Relaxed crystal structures

MoO3 (Pbcn), relaxed in HSE06:
{"group": "Pbcn", "cell": {"a": 7.265, "b": 8.007, "c": 7.751}, "sites": [["Mo", "8d", 0.2499, 0.2112, 0.0414], ["O", "8d", 0.0008, 0.2582, 0.4863], ["O", "8d", 0.2355, 0.2574, 0.7602], ["O", "8d", 0.2405, 0.0001, 0.5221]]}

Mo2O3 (R-3c), relaxed in r2SCAN:
{"group": "R-3c", "cell": {"a": 4.644, "c": 16.794}, "sites": [["Mo", "12c", 0, 0, 0.1633], ["O", "18e", 0.3334, 0, 0.25]]}

Lu2O3 (C2/m), relaxed in HSE06:
{"group": "C2/m", "cell": {"a": 13.792, "b": 3.399, "c": 8.438, "beta": 100.44}, "sites": [["Lu", "4i", 0.1355, 0, 0.4871], ["Lu", "4i", 0.1914, 0, 0.1372], ["Lu", "4i", 0.468, 0, 0.1853], ["O", "2a", 0, 0, 0], ["O", "4i", 0.0306, 0, 0.6573], ["O", "4i", 0.2919, 0, 0.378], ["O", "4i", 0.3257, 0, 0.032], ["O", "4i", 0.3728, 0, 0.7194]]}

Mo4O11 (Pnma), relaxed in HSE06:
{"group": "Pnma", "cell": {"a": 24.461, "b": 5.465, "c": 6.755}, "sites": [["Mo", "4c", 0.0284, 0.25, 0.1558], ["Mo", "4c", 0.1463, 0.25, 0.8029], ["Mo", "4c", 0.295, 0.25, 0.6312], ["Mo", "4c", 0.4143, 0.25, 0.9793], ["O", "4a", 0, 0, 0], ["O", "4c", 0.0934, 0.25, 0.9796], ["O", "4c", 0.2243, 0.25, 0.6804], ["O", "4c", 0.3365, 0.25, 0.8424], ["O", "4c", 0.4688, 0.25, 0.1575], ["O", "8d", 0.063, 0.5045, 0.3267], ["O", "8d", 0.1255, 0.0024, 0.6578], ["O", "8d", 0.1893, 0.0076, 0.9924]]}

Mo2O5 (I-4), relaxed in HSE06:
{"group": "I-4", "cell": {"a": 15.539, "c": 3.772}, "sites": [["Mo", "2a", 0, 0, 0], ["Mo", "2c", 0, 0.5, 0.25], ["Mo", "8g", 0.099, 0.2208, 0.0042], ["Mo", "8g", 0.125, 0.683, 0.993], ["O", "2b", 0, 0, 0.5], ["O", "8g", 0.0192, 0.7213, 0.0015], ["O", "8g", 0.0492, 0.1205, 0.0015], ["O", "8g", 0.0584, 0.4259, 0.5032], ["O", "8g", 0.1137, 0.2562, 0.504], ["O", "8g", 0.1514, 0.6609, 0.4959], ["O", "8g", 0.1745, 0.7885, 0.9939]]}

Mo13O33 (C2), relaxed in HSE06:
{"group": "C2", "cell": {"a": 21.964, "b": 3.752, "c": 17.457, "beta": 123.52}, "sites": [["Mo", "2a", 0, 0, 0], ["Mo", "4c", 0.0379, 0.7566, 0.2909], ["Mo", "4c", 0.0834, 0.7552, 0.6193], ["Mo", "4c", 0.1311, 0.2586, 0.2322], ["Mo", "4c", 0.1325, 0.7493, 0.953], ["Mo", "4c", 0.2038, 0.7565, 0.5294], ["Mo", "4c", 0.2487, 0.2515, 0.1352], ["O", "2b", 0, 0.7551, 0.5], ["O", "4c", 0.0212, 0.7561, 0.673], ["O", "4c", 0.0351, 0.2566, 0.0992], ["O", "4c", 0.0513, 0.7543, 0.8454], ["O", "4c", 0.0534, 0.2568, 0.271], ["O", "4c", 0.0728, 0.7507, 0.0131], ["O", "4c", 0.0865, 0.2551, 0.6246], ["O", "4c", 0.1099, 0.7571, 0.2349], ["O", "4c", 0.1232, 0.7567, 0.4063], ["O", "4c", 0.1481, 0.7555, 0.5714], ["O", "4c", 0.1518, 0.2508, 0.9891], ["O", "4c", 0.175, 0.7537, 0.7507], ["O", "4c", 0.1816, 0.2533, 0.1828], ["O", "4c", 0.193, 0.7501, 0.9135], ["O", "4c", 0.2091, 0.2578, 0.3499], ["O", "4c", 0.2219, 0.2566, 0.5191], ["O", "4c", 0.2239, 0.7513, 0.1021]]}

Lu2MoO6 (C2/c), relaxed in HSE06:
{"group": "C2/c", "cell": {"a": 16.244, "b": 10.909, "c": 5.278, "beta": 108.9}, "sites": [["Lu", "4e", 0, 0.105, 0.25], ["Lu", "4e", 0, 0.6384, 0.25], ["Lu", "8f", 0.1666, 0.116, 0.8746], ["Mo", "8f", 0.1548, 0.3613, 0.4399], ["O", "8f", 0.0706, 0.2338, 0.581], ["O", "8f", 0.0796, 0.4692, 0.4861], ["O", "8f", 0.0915, 0.0207, 0.0778], ["O", "8f", 0.1069, 0.2818, 0.1319], ["O", "8f", 0.2269, 0.2967, 0.7457], ["O", "8f", 0.2372, 0.4478, 0.3669]]}

MoO2 (Pnma), relaxed in HSE06:
{"group": "Pnma", "cell": {"a": 9.603, "b": 8.387, "c": 4.765}, "sites": [["Mo", "4c", 0.1365, 0.25, 0.0214], ["Mo", "8d", 0.1333, 0.6025, 0.5072], ["O", "4c", 0.2948, 0.25, 0.2981], ["O", "4c", 0.4567, 0.25, 0.7478], ["O", "8d", 0.0437, 0.087, 0.2815], ["O", "8d", 0.1995, 0.0737, 0.7829]]}
